Relaxed structures from a DFT study of Fe on Ti's site in TiN (Fm-3m)

They can include metastable forms and reference structures, such as a clean host or a free molecule. Learned potentials proposed many of the starting structures, and made any amorphous part.

A periodic cell (FeN64Ti63, net moment 2.6 μB), relaxed in PBEsol:
128
Lattice="0 8.4076 8.4076 8.4076 0 8.4076 8.4076 8.4076 0" pbc="T T T"
N 2.099 2.102 2.1
N 4.202 4.205 2.1
N 6.304 6.308 2.1
Ti 6.339 8.409 2.087
N 8.406 8.408 2.142
Ti 10.472 8.409 2.087
N 4.201 2.102 4.203
Ti 6.297 2.094 4.202
Ti 0 4.206 4.205
N 2.098 4.205 4.203
Ti 4.199 4.205 4.204
N 6.305 4.205 4.203
Ti 8.408 4.205 4.205
N 4.202 6.308 4.203
Ti 6.298 6.317 4.203
N 8.405 6.309 4.196
Ti 10.513 6.317 4.203
N 6.305 8.409 4.194
Ti 8.408 8.408 4.25
N 10.506 8.409 4.194
Ti 12.607 8.409 4.205
Ti 6.297 10.501 4.203
N 8.405 10.508 4.196
Ti 10.513 10.501 4.203
N 6.304 2.103 6.306
Ti 8.404 2.088 6.339
N 4.202 4.205 6.306
Ti 6.315 4.206 6.3
N 8.405 4.196 6.307
Ti 10.496 4.206 6.299
N 2.099 6.308 6.305
Ti 4.205 6.303 6.317
N 6.304 6.307 6.305
Ti 8.404 6.294 6.311
N 10.507 6.307 6.306
Ti 12.611 6.304 6.317
N 4.195 8.409 6.308
Ti 6.309 8.409 6.291
N 8.405 8.409 6.318
Ti 10.502 8.409 6.29
N 12.616 8.409 6.308
Ti 4.205 10.514 6.317
N 6.304 10.51 6.305
Ti 8.404 10.525 6.311
N 10.507 10.51 6.305
Ti 12.61 10.515 6.317
Ti 6.315 12.612 6.299
N 8.405 12.622 6.308
Ti 10.496 12.612 6.299
Ti 8.403 14.729 6.337
N 8.406 2.143 8.406
N 6.306 4.198 8.407
Ti 8.408 4.249 8.406
N 10.505 4.198 8.407
Ti 12.607 4.205 8.407
Ti 2.087 6.339 8.407
N 4.193 6.309 8.407
Ti 6.288 6.311 8.407
N 8.406 6.319 8.408
Ti 10.523 6.31 8.407
N 12.618 6.31 8.407
Ti 14.724 6.34 8.407
N 2.137 8.408 8.406
Ti 4.244 8.409 8.405
N 6.316 8.409 8.408
Ti 8.407 8.408 8.405
N 10.495 8.41 8.408
Ti 12.564 8.409 8.406
N 14.673 8.408 8.406
Fe 16.813 8.421 8.421
Ti 2.086 10.477 8.407
N 4.193 10.509 8.407
Ti 6.289 10.508 8.407
N 8.405 10.498 8.408
Ti 10.522 10.509 8.407
N 12.618 10.509 8.407
Ti 14.725 10.478 8.407
N 6.306 12.62 8.407
Ti 8.407 12.569 8.405
N 10.504 12.62 8.407
Ti 12.607 12.613 8.406
N 8.405 14.679 8.406
Ti 8.404 2.087 10.473
Ti 6.315 4.206 10.514
N 8.405 4.196 10.507
Ti 10.496 4.206 10.515
Ti 4.204 6.303 10.497
N 6.304 6.307 10.508
Ti 8.404 6.295 10.506
N 10.507 6.308 10.508
Ti 12.61 6.303 10.498
N 4.195 8.409 10.506
Ti 6.31 8.409 10.525
N 8.405 8.41 10.495
Ti 10.501 8.409 10.526
N 12.616 8.409 10.506
Ti 4.204 10.515 10.497
N 6.304 10.51 10.508
Ti 8.403 10.524 10.505
N 10.507 10.51 10.508
Ti 12.611 10.515 10.498
N 14.712 10.51 10.508
Ti 6.315 12.612 10.515
N 8.405 12.622 10.507
Ti 10.496 12.613 10.515
N 12.609 12.613 10.507
Ti 8.404 14.729 10.474
N 10.506 14.716 10.508
Ti 6.297 6.317 12.61
N 8.405 6.31 12.617
Ti 10.514 6.316 12.609
N 6.306 8.409 12.62
Ti 8.408 8.409 12.568
N 10.505 8.409 12.62
Ti 12.606 8.409 12.612
N 8.405 10.508 12.618
Ti 10.514 10.502 12.61
N 12.609 10.51 12.611
N 10.506 12.613 12.611
Ti 12.607 12.612 12.611
N 14.712 12.613 12.611
N 12.609 14.716 12.611
Ti 6.338 8.409 14.724
N 8.406 8.408 14.677
Ti 10.474 8.409 14.724
N 10.507 10.51 14.713
N 12.609 12.613 14.714
N 14.712 14.715 14.713

A periodic cell (FeN64Ti63, net moment 3.2 μB), relaxed in PBEsol:
128
Lattice="0 8.4076 8.4076 8.4076 0 8.4076 8.4076 8.4076 0" pbc="T T T"
Fe 0 0 0
Ti 2.084 2.084 0
Ti 4.204 4.204 0
Ti 6.324 6.324 0
Ti 2.084 0 2.084
Ti 0 2.084 2.084
N 2.101 2.101 2.101
N 4.204 4.204 2.101
N 6.307 6.307 2.101
Ti 8.408 6.324 2.084
Ti 6.324 8.408 2.084
N 8.408 8.408 2.136
Ti 4.204 0 4.204
N 4.204 2.101 4.204
Ti 0 4.204 4.204
N 2.101 4.204 4.204
Ti 4.204 4.204 4.204
N 6.307 4.204 4.204
Ti 8.408 4.204 4.204
N 4.204 6.307 4.204
Ti 6.308 6.308 4.204
N 8.408 6.308 4.198
Ti 10.507 6.308 4.204
Ti 4.204 8.408 4.204
N 6.308 8.408 4.198
Ti 8.408 8.408 4.242
N 10.508 8.408 4.198
Ti 6.308 10.507 4.204
N 8.408 10.508 4.198
Ti 10.507 10.507 4.204
Ti 6.324 0 6.324
N 6.307 2.101 6.307
Ti 8.408 2.084 6.324
N 4.204 4.204 6.307
Ti 6.308 4.204 6.308
N 8.408 4.198 6.308
Ti 10.507 4.204 6.308
Ti 0 6.324 6.324
N 2.101 6.307 6.307
Ti 4.204 6.308 6.308
N 6.305 6.305 6.305
Ti 8.408 6.302 6.302
N 10.51 6.305 6.305
Ti 12.612 6.308 6.308
Ti 2.084 8.408 6.324
N 4.198 8.408 6.308
Ti 6.302 8.408 6.302
N 8.408 8.408 6.316
Ti 10.514 8.408 6.302
N 12.617 8.408 6.308
Ti 4.204 10.507 6.308
N 6.305 10.51 6.305
Ti 8.408 10.514 6.302
N 10.51 10.51 6.305
Ti 12.612 10.507 6.308
Ti 6.308 12.612 6.308
N 8.408 12.617 6.308
Ti 10.507 12.612 6.308
Ti 6.324 2.084 8.408
N 8.408 2.136 8.408
Ti 4.204 4.204 8.408
N 6.308 4.198 8.408
Ti 8.408 4.242 8.408
N 10.508 4.198 8.408
Ti 2.084 6.324 8.408
N 4.198 6.308 8.408
Ti 6.302 6.302 8.408
N 8.408 6.316 8.408
Ti 10.514 6.302 8.408
N 12.617 6.308 8.408
N 2.136 8.408 8.408
Ti 4.242 8.408 8.408
N 6.316 8.408 8.408
Ti 8.408 8.408 8.408
N 10.5 8.408 8.408
Ti 12.574 8.408 8.408
N 14.68 8.408 8.408
N 4.198 10.508 8.408
Ti 6.302 10.514 8.408
N 8.408 10.5 8.408
Ti 10.514 10.514 8.408
N 12.617 10.508 8.408
N 6.308 12.617 8.408
Ti 8.408 12.574 8.408
N 10.508 12.617 8.408
N 8.408 14.68 8.408
Ti 6.308 4.204 10.507
N 8.408 4.198 10.508
Ti 10.507 4.204 10.507
Ti 4.204 6.308 10.507
N 6.305 6.305 10.51
Ti 8.408 6.302 10.514
N 10.51 6.305 10.51
Ti 12.612 6.308 10.507
N 4.198 8.408 10.508
Ti 6.302 8.408 10.514
N 8.408 8.408 10.5
Ti 10.514 8.408 10.514
N 12.617 8.408 10.508
Ti 4.204 10.507 10.507
N 6.305 10.51 10.51
Ti 8.408 10.514 10.514
N 10.51 10.51 10.51
Ti 12.612 10.507 10.507
N 14.715 10.508 10.508
Ti 6.308 12.612 10.507
N 8.408 12.617 10.508
Ti 10.507 12.612 10.507
N 12.611 12.611 10.508
N 10.508 14.715 10.508
Ti 6.308 6.308 12.612
N 8.408 6.308 12.617
Ti 10.507 6.308 12.612
N 6.308 8.408 12.617
Ti 8.408 8.408 12.574
N 10.508 8.408 12.617
Ti 6.308 10.507 12.612
N 8.408 10.508 12.617
Ti 10.507 10.507 12.612
N 12.611 10.508 12.611
N 10.508 12.611 12.611
Ti 12.611 12.611 12.611
N 14.715 12.611 12.611
N 12.611 14.715 12.611
N 8.408 8.408 14.68
N 10.508 10.508 14.715
N 12.611 12.611 14.715
N 14.715 14.715 14.715

A periodic cell (FeN64Ti63, net moment 3.6 μB), relaxed in r2SCAN:
128
Lattice="0 8.4638 8.4638 8.4638 0 8.4638 8.4638 8.4638 0" pbc="T T T"
Fe 0 0 0
Ti 2.101 2.101 0
Ti 4.232 4.232 0
Ti 6.363 6.363 0
Ti 2.101 0 2.101
Ti 0 2.101 2.101
N 2.115 2.115 2.115
N 4.232 4.232 2.115
N 6.348 6.348 2.115
Ti 8.464 6.363 2.101
Ti 6.363 8.464 2.101
N 8.464 8.464 2.154
Ti 4.232 0 4.232
N 4.232 2.115 4.232
Ti 0 4.232 4.232
N 2.115 4.232 4.232
Ti 4.232 4.232 4.232
N 6.349 4.232 4.232
Ti 8.464 4.232 4.232
N 4.232 6.349 4.232
N 8.464 6.35 4.228
Ti 6.35 6.35 4.232
Ti 10.577 6.35 4.232
Ti 4.232 8.464 4.232
N 6.35 8.464 4.228
N 10.578 8.464 4.228
Ti 6.35 10.577 4.232
N 8.464 10.578 4.228
Ti 10.577 10.577 4.232
Ti 8.464 8.464 4.265
N 6.348 2.115 6.348
N 4.232 4.232 6.349
N 8.464 4.228 6.35
N 2.115 6.348 6.348
N 6.348 6.348 6.348
Ti 8.464 6.344 6.344
N 10.58 6.348 6.348
N 4.228 8.464 6.35
Ti 6.344 8.464 6.344
Ti 10.583 8.464 6.344
N 12.7 8.464 6.35
N 6.348 10.58 6.348
Ti 8.464 10.583 6.344
N 10.58 10.58 6.348
N 8.464 12.7 6.35
Ti 6.363 0 6.363
Ti 8.464 2.101 6.363
Ti 6.35 4.232 6.35
Ti 10.577 4.232 6.35
Ti 0 6.363 6.363
Ti 4.232 6.35 6.35
Ti 12.696 6.35 6.35
Ti 2.101 8.464 6.363
N 8.464 8.464 6.357
Ti 4.232 10.577 6.35
Ti 12.696 10.577 6.35
Ti 6.35 12.696 6.35
Ti 10.577 12.696 6.35
Ti 6.363 2.101 8.464
N 8.464 2.154 8.464
Ti 4.232 4.232 8.464
N 6.35 4.228 8.464
N 10.578 4.228 8.464
Ti 8.464 4.265 8.464
N 4.228 6.35 8.464
Ti 6.344 6.344 8.464
Ti 10.583 6.344 8.464
N 12.7 6.35 8.464
Ti 2.101 6.363 8.464
N 8.464 6.357 8.464
N 2.154 8.464 8.464
Ti 4.265 8.464 8.464
N 6.357 8.464 8.464
Ti 8.464 8.464 8.464
N 10.571 8.464 8.464
Ti 12.662 8.464 8.464
N 14.774 8.464 8.464
N 4.228 10.578 8.464
Ti 6.344 10.583 8.464
N 8.464 10.571 8.464
Ti 10.583 10.583 8.464
N 12.7 10.578 8.464
N 6.35 12.7 8.464
Ti 8.464 12.662 8.464
N 10.578 12.7 8.464
N 8.464 14.774 8.464
Ti 6.35 4.232 10.577
N 8.464 4.228 10.578
Ti 10.577 4.232 10.577
N 6.348 6.348 10.58
Ti 8.464 6.344 10.583
N 10.58 6.348 10.58
Ti 4.232 6.35 10.577
Ti 12.696 6.35 10.577
N 4.228 8.464 10.578
Ti 6.344 8.464 10.583
N 8.464 8.464 10.571
Ti 10.583 8.464 10.583
N 12.7 8.464 10.578
Ti 4.232 10.577 10.577
N 6.348 10.58 10.58
Ti 8.464 10.583 10.583
N 10.58 10.58 10.58
Ti 12.696 10.577 10.577
N 14.812 10.579 10.579
Ti 6.35 12.696 10.577
N 8.464 12.7 10.578
Ti 10.577 12.696 10.577
N 12.696 12.696 10.579
N 10.579 14.812 10.579
N 8.464 6.35 12.7
Ti 6.35 6.35 12.696
Ti 10.577 6.35 12.696
N 6.35 8.464 12.7
Ti 8.464 8.464 12.662
N 10.578 8.464 12.7
Ti 6.35 10.577 12.696
N 8.464 10.578 12.7
Ti 10.577 10.577 12.696
N 12.696 10.579 12.696
N 10.579 12.696 12.696
Ti 12.696 12.696 12.696
N 14.813 12.696 12.696
N 12.696 14.813 12.696
N 8.464 8.464 14.774
N 10.579 10.579 14.812
N 12.696 12.696 14.813
N 14.812 14.812 14.812

A periodic cell (FeN64Ti63, net moment 3.3 μB), relaxed in RPBE:
128
Lattice="0 8.5473 8.5473 8.5473 0 8.5473 8.5473 8.5473 0" pbc="T T T"
Fe 0 0 0
Ti 2.117 2.117 0
Ti 4.274 4.274 0
Ti 6.43 6.43 0
Ti 2.117 0 2.117
Ti 0 2.117 2.117
N 2.136 2.136 2.136
N 4.274 4.274 2.135
N 6.412 6.412 2.136
Ti 8.547 6.43 2.117
Ti 6.43 8.547 2.117
N 8.547 8.547 2.181
Ti 4.274 0 4.274
N 4.274 2.135 4.274
Ti 0 4.274 4.274
N 2.135 4.274 4.274
Ti 4.274 4.274 4.274
N 6.412 4.274 4.274
Ti 8.547 4.274 4.274
N 4.274 6.412 4.274
Ti 6.413 6.413 4.274
N 8.547 6.412 4.269
Ti 10.681 6.413 4.274
Ti 4.274 8.547 4.274
N 6.412 8.547 4.269
Ti 8.547 8.547 4.314
N 10.682 8.547 4.269
Ti 6.413 10.681 4.274
N 8.547 10.682 4.269
Ti 10.681 10.681 4.274
Ti 6.43 0 6.43
N 6.412 2.136 6.412
Ti 8.547 2.117 6.43
N 4.274 4.274 6.412
Ti 6.413 4.274 6.413
N 8.547 4.269 6.412
Ti 10.681 4.274 6.413
Ti 0 6.43 6.43
N 2.136 6.412 6.412
Ti 4.274 6.413 6.413
N 6.41 6.41 6.41
Ti 8.547 6.406 6.406
N 10.684 6.41 6.41
Ti 12.821 6.413 6.413
Ti 2.117 8.547 6.43
N 4.269 8.547 6.412
Ti 6.406 8.547 6.406
N 8.547 8.547 6.421
Ti 10.688 8.547 6.406
N 12.826 8.547 6.412
Ti 4.274 10.681 6.413
N 6.41 10.684 6.41
Ti 8.547 10.688 6.406
N 10.684 10.684 6.41
Ti 12.821 10.681 6.413
Ti 6.413 12.821 6.413
N 8.547 12.826 6.412
Ti 10.681 12.821 6.413
Ti 6.43 2.117 8.547
N 8.547 2.181 8.547
Ti 4.274 4.274 8.547
N 6.412 4.269 8.547
Ti 8.547 4.314 8.547
N 10.682 4.269 8.547
Ti 2.117 6.43 8.547
N 4.269 6.412 8.547
Ti 6.406 6.406 8.547
N 8.547 6.421 8.547
Ti 10.688 6.406 8.547
N 12.826 6.412 8.547
N 2.181 8.547 8.547
Ti 4.314 8.547 8.547
N 6.421 8.547 8.547
Ti 8.547 8.547 8.547
N 10.674 8.547 8.547
Ti 12.78 8.547 8.547
N 14.914 8.547 8.547
N 4.269 10.682 8.547
Ti 6.406 10.688 8.547
N 8.547 10.674 8.547
Ti 10.688 10.688 8.547
N 12.826 10.682 8.547
N 6.412 12.826 8.547
Ti 8.547 12.78 8.547
N 10.682 12.826 8.547
N 8.547 14.914 8.547
Ti 6.413 4.274 10.681
N 8.547 4.269 10.682
Ti 10.681 4.274 10.681
Ti 4.274 6.413 10.681
N 6.41 6.41 10.684
Ti 8.547 6.406 10.688
N 10.684 6.41 10.684
Ti 12.821 6.413 10.681
N 4.269 8.547 10.682
Ti 6.406 8.547 10.688
N 8.547 8.547 10.674
Ti 10.688 8.547 10.688
N 12.826 8.547 10.682
Ti 4.274 10.681 10.681
N 6.41 10.684 10.684
Ti 8.547 10.688 10.688
N 10.684 10.684 10.684
Ti 12.821 10.681 10.681
N 14.959 10.683 10.683
Ti 6.413 12.821 10.681
N 8.547 12.826 10.682
Ti 10.681 12.821 10.681
N 12.821 12.821 10.683
N 10.683 14.959 10.683
Ti 6.413 6.413 12.821
N 8.547 6.412 12.826
Ti 10.681 6.413 12.821
N 6.412 8.547 12.826
Ti 8.547 8.547 12.78
N 10.682 8.547 12.826
Ti 6.413 10.681 12.821
N 8.547 10.682 12.826
Ti 10.681 10.681 12.821
N 12.821 10.683 12.821
N 10.683 12.821 12.821
Ti 12.821 12.821 12.821
N 14.959 12.821 12.821
N 12.821 14.959 12.821
N 8.547 8.547 14.914
N 10.683 10.683 14.959
N 12.821 12.821 14.959
N 14.959 14.959 14.959
